Relaxed structures: BeCu2SnSeS3

Hydrostatic pressure was applied to BeCu2SnSeS3. The atoms and the lattice relaxed at each pressure.

BeCu2SnSeS3 (P1), relaxed in rev-vdW-DF2 (VASP):
8
Lattice="-2.6796 2.6947 5.3027 2.7154 -2.6777 5.3122 2.6861 2.6842 -5.294" pbc="T T T"
S 1.378 3.871 -1.182
Cu 0.082 0.05 -0.06
Be 2.659 2.624 -0.026
S 1.511 1.338 1.199
Sn 0.047 2.663 2.67
Cu 2.642 0.084 2.753
S 1.343 -1.207 4.124
Se 1.208 1.373 6.499

BeCu2SnSeS3 (P1), at 5 GPa, relaxed in HSE06 (our DFT code):
8
Lattice="-2.6371 2.6481 5.1768 2.6786 -2.6354 5.1913 2.6395 2.6377 -5.1704" pbc="T T T"
S 1.382 3.809 -1.162
Cu 0.077 0.048 -0.06
Be 2.62 2.582 -0.021
S 1.479 1.341 1.183
Sn 0.041 2.618 2.605
Cu 2.607 0.073 2.686
S 1.296 -1.201 4.022
Se 1.199 1.324 6.354

BeCu2SnSeS3 (P1), at 5 GPa, relaxed in PBEsol (our DFT code):
8
Lattice="-2.6018 2.6164 5.1639 2.6359 -2.603 5.1744 2.608 2.6091 -5.157" pbc="T T T"
S 1.321 3.754 -1.147
Cu 0.078 0.046 -0.063
Be 2.585 2.551 -0.023
S 1.471 1.283 1.16
Sn 0.046 2.586 2.602
Cu 2.561 0.083 2.677
S 1.324 -1.169 4.024
Se 1.165 1.348 6.325

BeCu2SnSeS3 (P1), at 5 GPa, relaxed in r2SCAN (our DFT code):
8
Lattice="-2.6236 2.6375 5.1897 2.6585 -2.6234 5.2002 2.6278 2.6276 -5.1825" pbc="T T T"
S 1.345 3.79 -1.162
Cu 0.078 0.048 -0.064
Be 2.605 2.571 -0.022
S 1.473 1.309 1.177
Sn 0.045 2.606 2.615
Cu 2.585 0.08 2.69
S 1.317 -1.186 4.033
Se 1.186 1.343 6.367

BeCu2SnSeS3 (P1), at 10 GPa, relaxed in HSE06 (our DFT code):
8
Lattice="-2.5951 2.6041 5.0954 2.6409 -2.5951 5.114 2.596 2.5959 -5.0908" pbc="T T T"
S 1.357 3.736 -1.14
Cu 0.077 0.042 -0.064
Be 2.583 2.539 -0.018
S 1.462 1.311 1.157
Cu 2.563 0.077 2.648
Sn 0.04 2.578 2.563
S 1.289 -1.179 3.97
Se 1.173 1.311 6.253

BeCu2SnSeS3 (P1), at 10 GPa, relaxed in PBEsol (our DFT code):
8
Lattice="-2.562 2.5762 5.0834 2.6037 -2.5671 5.1 2.5666 2.5717 -5.0788" pbc="T T T"
S 1.306 3.687 -1.126
Cu 0.079 0.037 -0.065
Be 2.553 2.512 -0.02
S 1.453 1.262 1.136
Cu 2.52 0.09 2.64
Sn 0.046 2.551 2.561
S 1.315 -1.151 3.973
Se 1.142 1.331 6.228

BeCu2SnSeS3 (P1), at 10 GPa, relaxed in r2SCAN (our DFT code):
8
Lattice="-2.5828 2.5961 5.1101 2.6225 -2.5853 5.1248 2.5856 2.5882 -5.1047" pbc="T T T"
S 1.324 3.722 -1.14
Cu 0.078 0.043 -0.066
Be 2.569 2.531 -0.019
S 1.455 1.284 1.153
Sn 0.044 2.567 2.575
Cu 2.543 0.083 2.651
S 1.307 -1.166 3.981
Se 1.162 1.326 6.269

BeCu2SnSeS3 (P1), at 20 GPa, relaxed in HSE06 (our DFT code):
8
Lattice="-2.5267 2.5292 4.9551 2.5992 -2.5411 4.9969 2.5222 2.5363 -4.9606" pbc="T T T"
S 1.342 3.61 -1.112
Be 2.542 2.459 -0.012
S 1.421 1.264 1.103
Sn 0.041 2.528 2.488
Cu 2.483 0.118 2.597
S 1.307 -1.16 3.893
Cu -2.45 2.529 4.881
Se 1.129 1.283 6.106

BeCu2SnSeS3 (P1), at 20 GPa, relaxed in PBEsol (our DFT code):
8
Lattice="-2.5501 2.4762 4.7417 2.7099 -2.4884 4.826 2.5228 2.4608 -4.7471" pbc="T T T"
Be 2.616 2.275 0.037
S 1.329 1.109 0.982
Sn 0.13 2.635 2.309
Cu 2.502 0.405 2.625
S -1.003 1.032 3.643
S 1.53 -1.127 3.81
Cu 2.687 2.178 4.68
Se 1.02 1.281 5.979

BeCu2SnSeS3 (P1), at 20 GPa, relaxed in r2SCAN (our DFT code):
8
Lattice="-2.5148 2.5272 4.9763 2.579 -2.5329 5.011 2.513 2.5309 -4.9786" pbc="T T T"
S 1.307 3.606 -1.111
Be 2.523 2.459 -0.013
S 1.418 1.246 1.106
Sn 0.045 2.518 2.507
Cu 2.469 0.113 2.597
S 1.312 -1.145 3.906
Cu -2.438 2.539 4.903
Se 1.124 1.295 6.124

BeCu2SnSeS3 (P1), at 20 GPa, relaxed in rev-vdW-DF2 (VASP):
8
Lattice="-2.572 2.4913 4.7539 2.7452 -2.5001 4.8432 2.5411 2.469 -4.7576" pbc="T T T"
Be 2.644 2.278 0.04
S 1.341 1.116 0.981
Sn 0.136 2.66 2.305
Cu 2.522 0.436 2.653
S -0.988 1.035 3.642
S 1.546 -1.137 3.827
Cu 2.719 2.165 4.697
Se 1.024 1.283 6.012
